Relaxed surfaces of W5Si3 (I4/mcm)

Miller indices refer to the conventional cell with roughly a = 9.6 Å, c = 4.9 Å. A slab's termination, or an adsorbate's site, needn't be the most stable one. Unless it was free, the lattice is the bulk crystal's, which may come from another functional.

A (101) slab with C added as an adsorbate (CSi12W20), relaxed in r2SCAN with the first 16 atoms held:
33
Lattice="7.2355 0 0 0.8434 7.1861 0 0 0 22.8656" pbc="T T F"
W 1.565 4.222 6.522
Si 2.038 1.758 6.614
Si 5.63 0.731 6.686
Si 3.765 5.471 6.725
W 6.323 5.388 6.803
W 4.273 3.003 7.006
W 1.59 6.823 7.219
W 7.002 2.649 7.64
W 3.534 0.3 8.227
Si 0.62 4.86 8.805
W 2.633 3.34 8.973
W 5.255 4.752 9
Si 1.272 1.147 9.09
W 6.129 0.035 9.248
Si 4.853 2.166 9.478
W 2.672 5.868 9.919
W 7.105 2.829 10.504
Si 4.93 6.512 10.934
W 2.793 1.458 11.137
Si 0.383 0.359 11.248
W 4.511 3.938 11.323
W 7.135 5.341 11.423
Si 1.935 3.832 11.613
W 5.412 1.184 12.109
W 2.767 6.136 12.667
W 1.083 1.802 13.14
Si 6.248 3.306 13.298
W 3.621 3.172 13.566
W 5.201 5.615 13.577
Si 7.606 6.889 13.728
Si 3.381 0.744 13.764
W 1.224 4.543 13.953
C 3.28 4.964 14.398

A (101) slab with O added as an adsorbate (OSi12W20), relaxed in r2SCAN with the first 16 atoms held:
33
Lattice="7.2355 0 0 0.8434 7.1861 0 0 0 22.8656" pbc="T T F"
W 1.565 4.222 6.522
Si 2.038 1.758 6.614
Si 5.63 0.731 6.686
Si 3.765 5.471 6.725
W 6.323 5.388 6.803
W 4.273 3.003 7.006
W 1.59 6.823 7.219
W 7.002 2.649 7.64
W 3.534 0.3 8.227
Si 0.62 4.86 8.805
W 2.633 3.34 8.973
W 5.255 4.752 9
Si 1.272 1.147 9.09
W 6.129 0.035 9.248
Si 4.853 2.166 9.478
W 2.672 5.868 9.919
W 7.103 2.811 10.46
Si 4.91 6.517 10.874
W 2.793 1.455 11.123
Si 0.428 0.352 11.276
W 4.521 3.928 11.386
W 7.15 5.361 11.366
Si 1.929 3.826 11.558
W 5.393 1.183 12.097
W 2.773 6.068 12.75
W 0.943 1.863 13.164
W 5.573 5.691 13.328
W 3.458 3.272 13.605
Si 3.334 0.759 13.657
Si 5.975 3.189 13.662
W 0.913 4.456 13.818
Si 7.708 6.969 13.763
O 2.732 4.852 14.582

A (101) slab with O added as an adsorbate (OSi12W20), relaxed in r2SCAN with the first 16 atoms held:
33
Lattice="7.2355 0 0 0.8434 7.1861 0 0 0 22.8656" pbc="T T F"
W 1.565 4.222 6.522
Si 2.038 1.758 6.614
Si 5.63 0.731 6.686
Si 3.765 5.471 6.725
W 6.323 5.388 6.803
W 4.273 3.003 7.006
W 1.59 6.823 7.219
W 7.002 2.649 7.64
W 3.534 0.3 8.227
Si 0.62 4.86 8.805
W 2.633 3.34 8.973
W 5.255 4.752 9
Si 1.272 1.147 9.09
W 6.129 0.035 9.248
Si 4.853 2.166 9.478
W 2.672 5.868 9.919
W 7.11 2.824 10.466
Si 4.926 6.536 10.871
W 2.798 1.468 11.126
Si 0.398 0.351 11.262
W 4.495 3.943 11.353
W 7.144 5.339 11.369
Si 1.91 3.8 11.664
W 5.375 1.209 12.165
W 2.774 6.028 12.635
W 0.981 1.807 13.122
W 5.462 5.729 13.331
Si 6.12 3.309 13.431
W 3.565 3.233 13.64
Si 3.291 0.73 13.707
Si 7.735 6.862 13.684
W 1.129 4.424 14.065
O 2.492 3.958 15.215

A (101) slab with O added as an adsorbate (OSi12W20), relaxed in r2SCAN with the first 16 atoms held:
33
Lattice="7.2355 0 0 0.8434 7.1861 0 0 0 22.8656" pbc="T T F"
W 1.565 4.222 6.522
Si 2.038 1.758 6.614
Si 5.63 0.731 6.686
Si 3.765 5.471 6.725
W 6.323 5.388 6.803
W 4.273 3.003 7.006
W 1.59 6.823 7.219
W 7.002 2.649 7.64
W 3.534 0.3 8.227
Si 0.62 4.86 8.805
W 2.633 3.34 8.973
W 5.255 4.752 9
Si 1.272 1.147 9.09
W 6.129 0.035 9.248
Si 4.853 2.166 9.478
W 2.672 5.868 9.919
W 7.097 2.817 10.444
Si 4.907 6.496 10.911
W 2.813 1.454 11.108
Si 0.43 0.367 11.263
W 4.506 3.938 11.353
W 7.137 5.363 11.448
Si 1.912 3.828 11.556
W 5.389 1.159 12.121
W 2.761 6.038 12.735
W 0.976 1.893 13.142
W 5.473 5.67 13.419
Si 6.018 3.206 13.49
W 3.437 3.333 13.568
Si 3.303 0.784 13.666
Si 7.776 7.042 13.728
W 0.962 4.498 13.884
O 7.071 5.99 14.875

A (001) slab with C added as an adsorbate (CSi24W40), relaxed in r2SCAN with the first 34 atoms held:
65
Lattice="9.6176 0 0 0 9.6176 0 0 0 24.6213" pbc="T T F"
Si 0 0 6.204
W 0 4.809 6.258
Si 7.914 3.097 6.803
Si 1.704 6.52 6.803
Si 3.172 1.721 7.368
W 0.615 2.18 7.441
W 9.002 7.438 7.441
Si 6.446 7.897 7.368
W 7.5 0.679 7.535
W 2.558 4.236 7.523
W 7.06 5.381 7.523
W 2.117 8.939 7.535
W 5.575 2.681 7.573
W 4.043 6.936 7.573
W 4.809 0 8.252
Si 4.809 4.809 8.499
Si 0 0 8.64
W 0 4.809 8.619
W 2.169 0.746 9.821
Si 6.405 1.596 9.754
W 8.886 2.186 9.843
W 4.065 2.658 9.834
Si 1.601 3.205 9.847
Si 8.017 6.412 9.847
W 5.552 6.959 9.834
W 0.731 7.431 9.843
Si 3.212 8.021 9.754
W 7.448 8.872 9.821
W 7.012 4.075 9.864
W 2.606 5.542 9.864
W 4.809 0 10.898
Si 4.809 4.809 11.035
Si 0 0 11.086
W 0 4.809 11.224
W 7.424 0.728 12.305
Si 3.224 1.604 12.308
W 0.758 2.162 12.287
W 5.568 2.64 12.286
W 2.648 4.061 12.293
W 6.97 5.556 12.294
W 4.051 6.977 12.286
W 8.86 7.456 12.288
Si 6.394 8.013 12.309
W 2.194 8.889 12.304
Si 8.04 3.212 12.404
Si 1.578 6.406 12.405
Si 0 -0.001 13.356
Si 4.809 4.809 13.491
W 4.808 9.616 13.501
W 0 4.81 13.862
W 8.959 2.013 14.614
W 6.928 4.12 14.587
W 2.693 5.506 14.586
W 0.66 7.605 14.616
W 2.051 0.604 14.726
W 4.149 2.629 14.691
Si 1.653 3.144 14.726
Si 7.965 6.479 14.727
W 5.465 6.989 14.697
W 7.566 9.019 14.732
Si 6.469 1.665 14.976
Si 3.147 7.959 15.002
C 0 0.002 15.298
Si 4.808 4.807 15.916
W 4.826 9.605 15.852

A (001) slab with O added as an adsorbate (OSi24W40), relaxed in r2SCAN with the first 34 atoms held:
65
Lattice="9.6176 0 0 0 9.6176 0 0 0 24.6213" pbc="T T F"
Si 0 0 6.204
W 0 4.809 6.258
Si 7.914 3.097 6.803
Si 1.704 6.52 6.803
Si 3.172 1.721 7.368
W 0.615 2.18 7.441
W 9.002 7.438 7.441
Si 6.446 7.897 7.368
W 7.5 0.679 7.535
W 2.558 4.236 7.523
W 7.06 5.381 7.523
W 2.117 8.939 7.535
W 5.575 2.681 7.573
W 4.043 6.936 7.573
W 4.809 0 8.252
Si 4.809 4.809 8.499
Si 0 0 8.64
W 0 4.809 8.619
W 2.169 0.746 9.821
Si 6.405 1.596 9.754
W 8.886 2.186 9.843
W 4.065 2.658 9.834
Si 1.601 3.205 9.847
Si 8.017 6.412 9.847
W 5.552 6.959 9.834
W 0.731 7.431 9.843
Si 3.212 8.021 9.754
W 7.448 8.872 9.821
W 7.012 4.075 9.864
W 2.606 5.542 9.864
W 4.809 0 10.898
Si 4.809 4.809 11.035
Si 0 0 11.086
W 0 4.809 11.224
W 7.443 0.739 12.272
Si 3.211 1.598 12.299
W 0.757 2.143 12.283
W 5.553 2.626 12.289
W 2.652 4.048 12.304
W 6.971 5.562 12.292
Si 1.59 6.388 12.35
W 4.058 6.98 12.272
W 8.876 7.462 12.287
Si 6.405 8.018 12.301
W 2.18 8.864 12.277
Si 8.035 3.215 12.352
Si 4.83 4.815 13.479
W 4.811 9.611 13.475
Si 0.013 9.615 13.674
W 9.581 4.852 13.853
W 8.874 2.134 14.542
W 0.657 7.432 14.537
W 2.227 0.716 14.641
W 6.941 4.128 14.582
W 2.718 5.461 14.571
W 7.419 8.96 14.64
W 4.135 2.658 14.746
Si 1.572 3.173 14.705
W 5.425 6.989 14.722
Si 7.936 6.49 14.796
Si 3.103 7.942 14.812
Si 6.477 1.64 14.879
W 4.878 9.5 15.847
Si 4.823 4.818 15.923
O 3.482 1.28 16.207

A (001) slab with O added as an adsorbate (OSi24W40), relaxed in r2SCAN with the first 34 atoms held:
65
Lattice="9.6176 0 0 0 9.6176 0 0 0 24.6213" pbc="T T F"
Si 0 0 6.204
W 0 4.809 6.258
Si 7.914 3.097 6.803
Si 1.704 6.52 6.803
Si 3.172 1.721 7.368
W 0.615 2.18 7.441
W 9.002 7.438 7.441
Si 6.446 7.897 7.368
W 7.5 0.679 7.535
W 2.558 4.236 7.523
W 7.06 5.381 7.523
W 2.117 8.939 7.535
W 5.575 2.681 7.573
W 4.043 6.936 7.573
W 4.809 0 8.252
Si 4.809 4.809 8.499
Si 0 0 8.64
W 0 4.809 8.619
W 2.169 0.746 9.821
Si 6.405 1.596 9.754
W 8.886 2.186 9.843
W 4.065 2.658 9.834
Si 1.601 3.205 9.847
Si 8.017 6.412 9.847
W 5.552 6.959 9.834
W 0.731 7.431 9.843
Si 3.212 8.021 9.754
W 7.448 8.872 9.821
W 7.012 4.075 9.864
W 2.606 5.542 9.864
W 4.809 0 10.898
Si 4.809 4.809 11.035
Si 0 0 11.086
W 0 4.809 11.224
Si 3.204 1.609 12.232
Si 6.41 8.012 12.239
W 7.436 0.736 12.263
W 0.734 2.153 12.294
W 5.562 2.625 12.268
W 2.632 4.066 12.298
W 6.981 5.554 12.297
W 4.057 6.988 12.271
W 8.883 7.464 12.299
W 2.185 8.881 12.265
Si 8.031 3.217 12.366
Si 1.588 6.399 12.363
W 4.812 0.007 13.44
Si 4.811 4.805 13.46
Si 0.003 9.616 13.663
W 9.611 4.815 13.875
W 8.862 2.141 14.549
W 0.729 7.455 14.548
W 2.274 0.647 14.589
W 4.146 2.631 14.63
W 6.917 4.132 14.584
W 2.708 5.482 14.582
W 5.452 6.985 14.641
W 7.343 8.992 14.597
Si 1.613 3.122 14.756
Si 7.98 6.503 14.759
Si 3.173 7.976 14.936
Si 6.422 1.646 14.996
Si 4.81 4.807 15.901
W 4.828 9.58 16.092
O 4.832 9.522 17.803
